Relaxed structures from a DFT study of Sc on C's site in C (Fd-3m)

They can include metastable forms and reference structures, such as a clean host or a free molecule. Learned potentials proposed many of the starting structures, and made any amorphous part.

A periodic cell (C255Sc, net moment 1 μB), relaxed in DD-r2SCAN (17.3% exact exchange):
256
Lattice="-7.0916 7.0916 7.0916 7.0916 -7.0916 7.0916 7.0916 7.0916 -7.0916" pbc="T T T"
C 6.202 6.202 -6.199
C 7.084 5.322 -5.318
C 5.318 7.091 -5.315
C 6.202 4.431 -4.431
C 9.703 4.475 -4.448
C 4.433 6.205 -4.43
C 7.965 6.216 -4.432
C 4.432 9.75 -4.431
C 3.55 3.546 -3.543
C 5.319 5.319 -3.545
C 8.842 5.338 -3.55
C 3.551 7.097 -3.545
C 2.67 2.661 -2.654
C 4.435 4.432 -2.659
C 7.973 4.433 -2.662
C 2.672 6.216 -2.659
C 6.204 6.205 -2.66
C 4.434 7.98 -2.661
C 3.552 1.774 -1.77
C 5.321 3.543 -1.774
C 8.865 3.542 -1.777
C 1.802 3.554 -1.755
C 3.554 5.323 -1.772
C 7.091 5.317 -1.774
C 1.776 7.097 -1.776
C 5.319 7.092 -1.775
C 3.543 8.865 -1.779
C 2.669 0.889 -0.881
C 6.204 0.886 -0.886
C 9.726 0.883 -0.862
C 4.437 2.659 -0.884
C 7.976 2.656 -0.886
C 2.675 4.438 -0.877
C 6.205 4.427 -0.891
C 9.755 4.426 -0.89
C 0.893 6.216 -0.88
C 4.435 6.204 -0.89
C 7.98 6.202 -0.89
C 2.653 7.98 -0.896
C 6.205 7.976 -0.891
C 4.426 9.753 -0.897
C 2.65 11.53 -0.902
C 0.948 2.657 -0.825
C 0.002 -0.003 0.007
C 3.549 0.005 -0.003
C 7.089 -0.001 0.003
C 10.634 -0.009 0.012
C 1.807 1.774 0.034
C 5.321 1.773 0.001
C 8.852 1.768 0.012
C 3.556 3.546 0.008
C 7.092 3.544 -0.002
C 0.019 3.553 0.03
C 1.779 5.322 0.006
C 5.322 5.309 -0.009
C -0.003 7.096 0.003
C 3.543 7.09 -0.007
C 7.093 7.088 -0.006
C 1.739 8.865 -0.034
C 5.313 8.863 -0.009
C 3.527 10.646 -0.03
C 1.767 12.414 -0.006
C 2.597 9.749 0.825
C 2.653 -0.875 0.879
C 6.202 -0.885 0.885
C 9.748 -0.891 0.893
C 0.892 0.888 0.896
C 4.435 0.888 0.888
C 7.971 0.886 0.894
C 11.523 0.883 0.893
C -0.881 2.661 0.898
C 2.678 2.659 0.906
C 6.206 2.659 0.887
C 9.75 2.656 0.888
C 0.896 4.437 0.903
C 4.437 4.43 0.888
C 7.98 4.429 0.884
C -0.887 6.216 0.899
C 2.661 6.206 0.888
C 6.199 6.188 0.868
C 0.876 7.979 0.881
C 4.425 7.976 0.871
C 0.87 11.529 0.877
C 3.473 8.867 1.697
C 3.534 -1.752 1.758
C 10.638 -1.776 1.777
C 1.77 0.004 1.776
C 5.319 0.002 1.772
C 8.861 -0.001 1.775
C 0.002 1.773 1.78
C 3.555 1.774 1.783
C 7.089 1.772 1.776
C 10.637 1.771 1.774
C -1.772 3.545 1.777
C 1.78 3.545 1.784
C 5.321 3.545 1.775
C 8.866 3.544 1.772
C -0.001 5.322 1.781
C 3.547 5.316 1.775
C 7.094 5.314 1.771
C -1.774 7.096 1.778
C 1.765 7.089 1.771
C 5.327 7.076 1.759
C -0.007 8.864 1.77
C -1.776 10.632 1.778
C 1.743 10.645 1.753
C 4.15 9.964 2.357
C 6.296 7.877 2.568
C 6.196 -2.659 2.668
C 9.757 -2.658 2.663
C 4.429 -0.88 2.655
C 7.979 -0.885 2.662
C -0.889 0.888 2.662
C 2.66 0.888 2.663
C 6.204 0.887 2.66
C 9.75 0.886 2.66
C 0.888 2.658 2.665
C 4.436 2.658 2.664
C 7.977 2.659 2.658
C -0.888 4.431 2.663
C 2.659 4.428 2.665
C 6.206 4.43 2.659
C -2.659 6.205 2.66
C 0.88 6.202 2.663
C 4.429 6.198 2.66
C -0.89 7.98 2.661
C 2.643 7.973 2.654
C -2.659 9.748 2.662
C 0.875 9.752 2.653
C 5.32 -1.765 3.544
C 8.888 -1.753 3.549
C -0.006 0.005 3.546
C 3.545 0.001 3.546
C 7.092 0.002 3.545
C -1.774 1.773 3.546
C 1.773 1.772 3.549
C 5.318 1.773 3.546
C 8.863 1.773 3.543
C -0.005 3.54 3.549
C 3.546 3.544 3.549
C 7.09 3.545 3.543
C 10.639 3.543 3.543
C -1.774 5.319 3.546
C 5.317 5.316 3.547
C -3.544 7.092 3.545
C -0.004 7.091 3.546
C 7.105 7.076 3.537
C -1.774 8.865 3.547
C 1.762 8.859 3.539
C -0.005 10.637 3.545
C 3.485 10.677 3.497
C 7.152 -3.512 3.579
C 1.755 5.3 3.55
C 3.514 7.05 3.56
C 4.445 -2.655 4.419
C 8.027 -2.617 4.443
C 2.658 -0.886 4.429
C 6.209 -0.88 4.435
C 0.886 0.886 4.433
C 4.432 0.887 4.432
C 7.976 0.888 4.429
C -0.889 2.657 4.431
C 2.659 2.657 4.434
C 6.2 2.658 4.428
C 9.748 2.659 4.427
C -2.661 4.432 4.429
C 0.876 4.421 4.433
C 4.43 4.428 4.435
C 7.976 4.43 4.427
C -4.429 6.204 4.429
C -0.889 6.205 4.431
C 2.626 6.172 4.429
C 6.204 6.198 4.435
C -2.658 7.98 4.431
C 0.88 7.974 4.433
C -0.888 9.75 4.432
C 2.649 9.74 4.418
C 4.299 7.793 4.565
C 6.508 -4.219 4.714
C 3.548 -1.779 5.316
C 7.106 -1.752 5.33
C 1.774 -0.001 5.318
C 5.318 0.001 5.319
C -0.001 1.771 5.318
C 3.547 1.771 5.317
C 7.081 1.774 5.309
C -1.776 3.546 5.314
C 1.769 3.541 5.32
C 5.315 3.544 5.318
C 8.856 3.546 5.308
C -3.547 5.323 5.311
C -0.004 5.315 5.318
C 3.539 5.305 5.325
C 7.089 5.316 5.317
C -5.312 7.09 5.321
C -1.774 7.097 5.313
C 1.761 7.083 5.322
C 3.524 8.826 5.341
C -0.002 8.863 5.319
C 7.167 -5.316 5.391
C 5.367 -3.507 5.379
C 5.304 7.05 5.351
C 6.21 -6.21 6.221
C 4.446 -4.443 6.215
C 4.435 -0.886 6.206
C 2.664 0.886 6.2
C 6.202 0.888 6.204
C 0.886 2.656 6.203
C 4.43 2.657 6.205
C 7.958 2.659 6.186
C -0.89 4.434 6.199
C 2.655 4.424 6.209
C 6.199 4.428 6.206
C -2.66 6.216 6.192
C 0.88 6.2 6.208
C 4.436 6.172 6.238
C 7.976 6.206 6.203
C 6.221 -2.616 6.253
C 5.326 -5.324 7.102
C 3.55 -3.55 7.091
C 1.775 -1.776 7.089
C 5.322 -1.754 7.114
C 3.546 -0.001 7.09
C 1.782 1.769 7.082
C 5.315 1.772 7.091
C -0.004 3.544 7.089
C 3.544 3.541 7.096
C 7.081 3.545 7.084
C -1.777 5.339 7.068
C 1.769 5.314 7.095
C 5.314 5.3 7.109
C -2.671 4.475 7.929
C 4.435 -2.659 7.982
C 2.662 -0.889 7.976
C 0.904 0.889 7.96
C 4.432 0.886 7.978
C -0.893 2.654 7.966
C 2.661 2.656 7.978
C 6.2 2.658 7.977
C 0.883 4.426 7.981
C 4.432 4.421 7.988
C 0.015 1.754 8.85
C -1.806 3.579 8.804
C 3.547 -1.775 8.865
C 1.778 -0.003 8.863
C 3.546 1.771 8.866
C 1.775 3.544 8.868
C -0.002 5.313 8.866
C 2.664 -2.665 9.751
C 0.904 -0.904 9.756
C 2.663 0.884 9.751
C 0.898 2.654 9.757
C 1.782 -1.783 10.634
C 1.781 1.771 10.643
Sc -1.865 2.097 10.729
C 0.901 0.885 11.531

A periodic cell (C255Sc, charge -1), relaxed in DD-r2SCAN (17.3% exact exchange):
256
Lattice="-7.0916 7.0916 7.0916 7.0916 -7.0916 7.0916 7.0916 7.0916 -7.0916" pbc="T T T"
C 6.201 6.203 -6.201
C 7.085 5.323 -5.318
C 5.316 7.092 -5.316
C 6.202 4.432 -4.431
C 4.432 6.205 -4.43
C 3.547 3.546 -3.544
C 7.088 3.546 -3.547
C 5.318 5.319 -3.545
C 3.551 7.098 -3.544
C 2.664 2.662 -2.656
C 4.433 4.432 -2.66
C 7.973 4.434 -2.662
C 2.67 6.218 -2.66
C 6.203 6.205 -2.661
C 4.433 7.98 -2.66
C 3.547 1.774 -1.772
C 7.088 1.772 -1.772
C 5.319 3.54 -1.778
C 8.862 3.543 -1.775
C 1.789 3.554 -1.764
C 3.55 5.323 -1.773
C 7.09 5.315 -1.778
C 1.776 7.097 -1.773
C 5.319 7.092 -1.775
C 3.545 8.866 -1.775
C 10.594 1.743 -1.73
C 2.662 0.89 -0.884
C 6.202 0.887 -0.886
C 4.433 2.659 -0.886
C 7.973 2.656 -0.884
C 2.667 4.437 -0.881
C 6.203 4.42 -0.898
C 0.89 6.214 -0.881
C 4.434 6.203 -0.89
C 2.656 7.981 -0.89
C 9.71 0.888 -0.846
C 0.925 2.658 -0.846
C 3.545 0.005 -0.004
C 7.085 0 0.005
C 10.628 -0.009 0.018
C 1.794 1.778 0.022
C 5.318 1.773 0
C 8.841 1.768 0.022
C 3.55 3.546 0.005
C 7.09 3.54 -0.004
C 0.007 3.554 0.018
C 1.776 5.323 0.005
C 5.322 5.297 -0.021
C -0.001 7.097 0.005
C 3.547 7.094 -0.001
C 1.75 8.869 -0.021
C 6.202 6.165 0.847
C 2.618 9.749 0.847
C 2.653 -0.877 0.882
C 6.201 -0.882 0.885
C 9.745 -0.891 0.896
C 0.887 0.89 0.891
C 4.432 0.888 0.887
C 7.965 0.887 0.899
C 11.52 0.884 0.893
C -0.885 2.662 0.893
C 2.67 2.659 0.899
C 6.203 2.657 0.887
C 9.748 2.656 0.891
C 0.89 4.437 0.896
C 4.434 4.428 0.885
C 7.982 4.423 0.882
C -0.888 6.217 0.899
C 2.662 6.209 0.89
C 0.881 7.981 0.885
C 4.435 7.982 0.879
C 0.876 11.529 0.882
C 5.347 7.05 1.731
C 3.503 8.894 1.732
C 3.536 -1.755 1.765
C 7.088 -1.772 1.776
C 10.636 -1.777 1.779
C 1.768 0.005 1.774
C 5.316 0.003 1.773
C 8.859 0 1.779
C -0.001 1.774 1.776
C 3.551 1.774 1.779
C 7.085 1.771 1.779
C 10.636 1.772 1.776
C -1.773 3.546 1.776
C 1.776 3.546 1.779
C 5.319 3.543 1.773
C 8.868 3.54 1.774
C -0.001 5.323 1.779
C 3.547 5.318 1.776
C 7.099 5.301 1.765
C -1.773 7.098 1.779
C 1.771 7.094 1.776
C -0.004 8.866 1.773
C -1.776 10.632 1.779
C 1.754 10.646 1.765
C 6.2 -2.652 2.664
C 9.754 -2.657 2.663
C 2.618 -2.62 2.662
C 0.873 -0.874 2.661
C 4.428 -0.88 2.657
C 7.979 -0.882 2.663
C -0.89 0.889 2.661
C 2.658 0.888 2.661
C 6.202 0.888 2.662
C 9.75 0.887 2.662
C -2.658 2.657 2.661
C 0.885 2.659 2.662
C 4.433 2.658 2.662
C 7.977 2.657 2.661
C -0.888 4.432 2.662
C 2.656 4.428 2.663
C 6.207 4.426 2.657
C -2.659 6.205 2.661
C 0.881 6.203 2.663
C 4.435 6.198 2.664
C -0.889 7.98 2.662
C 2.651 7.982 2.664
C -2.659 9.749 2.662
C 0.879 9.754 2.657
C 3.503 -3.504 3.517
C 1.75 -1.751 3.542
C 5.318 -1.767 3.546
C -0.007 0.006 3.545
C 3.545 0.003 3.545
C 7.091 0.003 3.548
C -1.774 1.773 3.546
C 1.772 1.773 3.546
C 5.318 1.773 3.546
C 8.863 1.773 3.546
C -3.541 3.54 3.545
C -0.007 3.54 3.548
C 3.545 3.543 3.548
C 7.09 3.543 3.545
C -1.774 5.319 3.546
C 5.318 5.313 3.546
C -3.545 7.092 3.545
C -0.004 7.092 3.548
C -1.774 8.865 3.546
C 1.766 8.865 3.546
Sc 5.318 8.864 3.547
C 7.132 -3.504 3.576
C 8.885 -1.751 3.551
C 1.75 5.297 3.551
C 3.503 7.05 3.576
C 4.435 -2.652 4.429
C 8.017 -2.619 4.431
C 2.656 -0.882 4.43
C 6.207 -0.88 4.435
C 0.885 0.887 4.431
C 4.433 0.888 4.43
C 7.977 0.888 4.432
C -0.89 2.657 4.431
C 2.658 2.657 4.432
C 6.202 2.658 4.43
C 9.75 2.659 4.431
C -2.66 4.432 4.431
C 0.873 4.42 4.432
C 4.428 4.426 4.435
C 7.979 4.428 4.43
C -4.429 6.203 4.43
C -0.89 6.205 4.432
C 2.618 6.165 4.431
C 6.2 6.198 4.429
C -2.659 7.98 4.43
C 0.879 7.975 4.435
C -0.889 9.749 4.43
C 2.651 9.747 4.429
C 6.408 -4.228 4.637
C 4.227 7.774 4.637
C 3.547 -1.772 5.317
C 7.099 -1.755 5.328
C 1.776 0 5.314
C 5.319 0.003 5.319
C -0.001 1.772 5.317
C 3.551 1.771 5.313
C 7.085 1.774 5.313
C -1.775 3.546 5.317
C 1.768 3.54 5.319
C 5.316 3.543 5.319
C 8.859 3.546 5.314
C -3.547 5.323 5.314
C -0.007 5.315 5.319
C 3.536 5.301 5.328
C 7.088 5.318 5.317
C -1.776 7.098 5.313
C 1.754 7.083 5.328
C 7.132 -5.289 5.361
C 5.347 -3.504 5.361
C 5.288 7.05 5.361
C 6.2 -6.201 6.213
C 4.435 -4.436 6.213
C 2.662 -2.663 6.202
C 6.202 -2.619 6.246
C 0.89 -0.891 6.196
C 4.434 -0.882 6.208
C -0.885 0.884 6.2
C 2.67 0.887 6.193
C 6.203 0.888 6.205
C -2.663 2.662 6.2
C 0.887 2.656 6.202
C 4.432 2.657 6.205
C 7.965 2.659 6.193
C -4.438 4.437 6.196
C -0.891 4.434 6.202
C 2.653 4.423 6.21
C 6.201 4.428 6.208
C -2.66 6.217 6.193
C 0.876 6.2 6.21
C 4.433 6.165 6.246
C 7.088 -7.089 7.093
C 5.318 -5.319 7.098
C 3.547 -3.548 7.093
C 1.776 -1.777 7.088
C 5.322 -1.751 7.114
C 0.007 -0.009 7.075
C 3.55 0 7.088
C -1.774 1.773 7.086
C 1.794 1.768 7.07
C 5.318 1.773 7.092
C -0.004 3.543 7.091
C 3.545 3.54 7.096
C 7.085 3.546 7.088
C -3.556 3.554 7.075
C -5.324 5.323 7.088
C -1.779 5.341 7.07
C 1.767 5.314 7.097
C 5.313 5.297 7.114
C 0.925 0.888 7.939
C -2.659 4.472 7.939
C 4.434 -2.657 7.983
C 2.667 -0.891 7.974
C 4.433 0.887 7.979
C -0.891 2.656 7.971
C 2.662 2.656 7.977
C 6.202 2.659 7.979
C 0.882 4.429 7.982
C 4.432 4.42 7.991
C 0.041 1.744 8.823
C -1.803 3.588 8.823
C 3.55 -1.777 8.865
C 1.789 -0.009 8.856
C 3.547 1.772 8.865
C 1.773 3.543 8.867
C -0.684 0.683 9.548
C -2.864 2.863 9.548
C 2.664 0.884 9.749
C 2.67 -2.672 9.752
C 0.925 -0.926 9.753
C 0.893 2.656 9.755
C 1.794 -1.795 10.633
C 0.041 -0.042 10.608
C 1.778 1.773 10.638
C 0.893 0.89 11.521
C 1.773 0.002 12.408
C 0.882 -0.883 13.294

A periodic cell (C255Sc, charge +1), relaxed in r2SCAN:
256
Lattice="-7.1201 7.1201 7.1201 7.1201 -7.1201 7.1201 7.1201 7.1201 -7.1201" pbc="T T T"
C 6.227 6.226 -6.219
C 7.114 5.343 -5.336
C 5.338 7.117 -5.332
C 6.227 4.449 -4.446
C 4.449 6.228 -4.444
C 3.56 3.559 -3.556
C 7.117 3.561 -3.559
C 5.339 5.339 -3.556
C 3.562 7.122 -3.557
C 2.671 2.671 -2.668
C 6.228 2.669 -2.67
C 4.45 4.45 -2.668
C 8.008 4.451 -2.673
C 2.676 6.236 -2.669
C 6.23 6.229 -2.67
C 4.451 8.011 -2.671
C 3.56 1.783 -1.781
C 7.117 1.781 -1.779
C 1.786 3.564 -1.776
C 5.34 3.558 -1.781
C 8.905 3.559 -1.78
C 3.562 5.342 -1.778
C 7.121 5.338 -1.781
C 1.781 7.122 -1.78
C 5.341 7.12 -1.781
C 3.559 8.902 -1.785
C 10.651 1.742 -1.719
C 2.671 0.896 -0.891
C 6.227 0.893 -0.891
C 0.91 2.667 -0.867
C 4.45 2.672 -0.89
C 8.008 2.666 -0.889
C 6.23 4.444 -0.895
C 2.674 4.453 -0.887
C 0.892 6.234 -0.887
C 4.453 6.23 -0.892
C 2.668 8.013 -0.895
C 9.745 0.865 -0.839
C 0.003 -0.002 0.009
C 3.559 0.012 -0.008
C 7.114 0.003 0.004
C 10.67 -0.022 0.035
C 1.791 1.784 0.012
C 5.339 1.783 -0.001
C 8.882 1.778 0.021
C 12.463 1.773 0.013
C 0.004 3.562 0.008
C 3.562 3.561 0.003
C 7.121 3.559 -0.002
C 10.681 3.557 0.003
C 1.782 5.342 0.003
C 5.343 5.331 -0.009
C 0 7.121 0.002
C 3.561 7.123 -0.002
C 1.762 8.902 -0.02
C 2.625 9.815 0.84
C 2.662 -0.871 0.879
C 6.227 -0.88 0.886
C 9.782 -0.902 0.91
C 0.891 0.894 0.895
C 4.449 0.896 0.888
C 7.999 0.889 0.902
C 11.567 0.884 0.904
C -0.888 2.671 0.897
C 2.676 2.671 0.897
C 6.23 2.67 0.89
C 9.788 2.667 0.896
C 4.453 4.448 0.89
C 8.013 4.446 0.888
C 0.892 4.453 0.895
C -0.89 6.236 0.896
C 2.675 6.233 0.893
C 6.23 6.21 0.871
C 0.888 8.014 0.89
C 4.459 8.019 0.875
C 0.875 11.579 0.882
C 3.532 8.938 1.721
C 7.123 -1.771 1.778
C 10.679 -1.789 1.793
C 3.55 -1.746 1.759
C 1.775 0.009 1.78
C 5.338 0.008 1.777
C 8.896 -0.001 1.789
C -0.001 1.781 1.784
C 3.562 1.783 1.783
C 7.115 1.781 1.785
C 10.679 1.778 1.786
C -1.78 3.56 1.782
C 1.781 3.559 1.783
C 5.341 3.559 1.781
C 8.901 3.558 1.781
C 0 5.342 1.782
C 3.561 5.338 1.784
C 7.124 5.332 1.778
C -1.78 7.122 1.782
C 1.785 7.121 1.781
C 5.365 7.104 1.765
C -0.004 8.899 1.78
C -1.782 10.671 1.79
C 1.755 10.695 1.765
C 2.625 -2.62 2.646
C 6.236 -2.65 2.666
C 9.791 -2.672 2.677
C 0.879 -0.878 2.669
C 4.447 -0.877 2.665
C 8.011 -0.885 2.675
C -0.892 0.891 2.673
C 2.669 0.894 2.67
C 6.228 0.893 2.672
C 9.789 0.89 2.675
C -2.669 2.669 2.672
C 0.889 2.67 2.672
C 4.451 2.669 2.671
C 8.009 2.669 2.671
C 2.668 4.444 2.673
C 6.232 4.444 2.669
C -0.89 4.451 2.671
C -2.67 6.231 2.669
C 0.888 6.229 2.674
C 4.459 6.215 2.68
C 8.03 6.208 2.674
C -0.893 8.011 2.671
C 2.663 8.023 2.684
C -2.671 9.786 2.675
C 0.88 9.795 2.666
C 3.531 -3.5 3.523
C 7.143 -3.542 3.57
C 1.762 -1.759 3.559
C 5.343 -1.768 3.554
C 8.911 -1.769 3.565
C -0.005 0.004 3.561
C 3.559 0.005 3.559
C 7.119 0.003 3.561
C -1.781 1.78 3.561
C 1.779 1.78 3.561
C 5.339 1.78 3.561
C 8.899 1.78 3.561
C -3.558 3.558 3.557
C -0.005 3.556 3.56
C 3.559 3.555 3.562
C 7.119 3.557 3.56
C -1.781 5.341 3.557
C 1.762 5.319 3.562
C 5.343 5.328 3.567
C -0.003 7.119 3.56
C 3.532 7.06 3.598
C -1.781 8.9 3.561
C 1.769 8.9 3.56
Sc 4.943 8.901 3.561
C 4.459 -2.655 4.441
C 8.03 -2.648 4.447
C 2.668 -0.884 4.448
C 0.889 0.89 4.449
C 4.451 0.891 4.45
C -0.892 2.669 4.448
C 6.228 2.667 4.449
C 9.789 2.67 4.446
C 8.011 4.445 4.446
C -2.671 4.452 4.445
C -0.893 6.231 4.447
C -2.671 8.014 4.446
C 2.663 9.777 4.437
C 6.351 -4.356 4.545
C 6.232 -0.884 4.452
C 8.009 0.891 4.45
C 2.669 2.666 4.451
C 0.879 4.438 4.452
C 4.447 4.437 4.456
C 2.625 6.18 4.475
C 6.236 6.21 4.455
C 0.88 8.006 4.455
C 4.232 7.69 4.771
C 3.561 -1.778 5.337
C 7.124 -1.772 5.343
C 1.781 0.001 5.338
C 5.341 0.001 5.34
C -0.001 1.779 5.337
C 3.562 1.777 5.338
C 7.115 1.779 5.336
C -1.782 3.563 5.333
C 1.775 3.551 5.341
C 5.338 3.552 5.344
C 8.896 3.561 5.332
C -3.561 5.349 5.328
C -0.006 5.337 5.337
C 7.123 5.331 5.343
C -5.339 7.123 5.338
C -1.782 7.13 5.331
C 7.143 -5.33 5.359
C 5.365 -3.544 5.356
C 3.55 5.306 5.362
C 5.352 7.046 5.414
C 1.755 7.105 5.356
C 4.459 -4.459 6.246
C 2.675 -2.673 6.228
C 0.892 -0.893 6.226
C 4.453 -0.888 6.231
C -0.888 0.889 6.224
C 2.676 0.889 6.224
C 6.23 0.89 6.231
C -2.673 2.676 6.217
C 0.891 2.666 6.226
C 4.449 2.664 6.233
C 7.999 2.671 6.219
C 2.662 4.431 6.242
C 6.227 4.44 6.235
C -4.458 4.462 6.211
C -0.893 4.455 6.22
C -2.672 6.249 6.211
C 0.875 6.221 6.239
C 6.236 -6.235 6.25
C 6.23 -2.65 6.25
C 4.442 6.165 6.296
C 1.782 -1.782 7.118
C 5.343 -1.771 7.13
C 0.004 -0.002 7.113
C 3.562 -0.001 7.118
C -1.777 1.787 7.108
C 1.79 1.776 7.109
C 5.339 1.777 7.122
C 3.559 3.548 7.129
C -3.57 3.582 7.086
C 0.003 3.562 7.112
C 7.114 3.557 7.117
C -5.345 5.347 7.113
C 1.775 5.333 7.128
C -1.78 5.373 7.088
C 5.341 5.307 7.153
C -2.678 4.516 7.945
C 4.453 -2.67 8.013
C 2.674 -0.893 8.008
C 0.91 0.893 7.989
C 4.45 0.888 8.011
C -0.884 2.675 7.991
C 2.671 2.664 8.012
C 6.227 2.667 8.012
C 0.888 4.447 8.013
C 4.448 4.431 8.03
C -1.768 3.634 8.827
C 3.562 -1.782 8.899
C 1.786 -0.004 8.897
C 0.023 1.77 8.882
C 3.56 1.777 8.902
C 1.781 3.557 8.903
C -2.888 2.99 9.47
C -0.77 0.796 9.697
C 2.676 -2.676 9.79
C 2.671 0.889 9.789
C 0.895 2.67 9.79
C 1.79 -1.791 10.676
C 0.023 -0.018 10.671
C 3.56 0.001 10.677
C 1.781 1.78 10.681
C 2.671 -0.888 11.564
C 0.895 0.889 11.571
C 0.888 -0.887 13.348
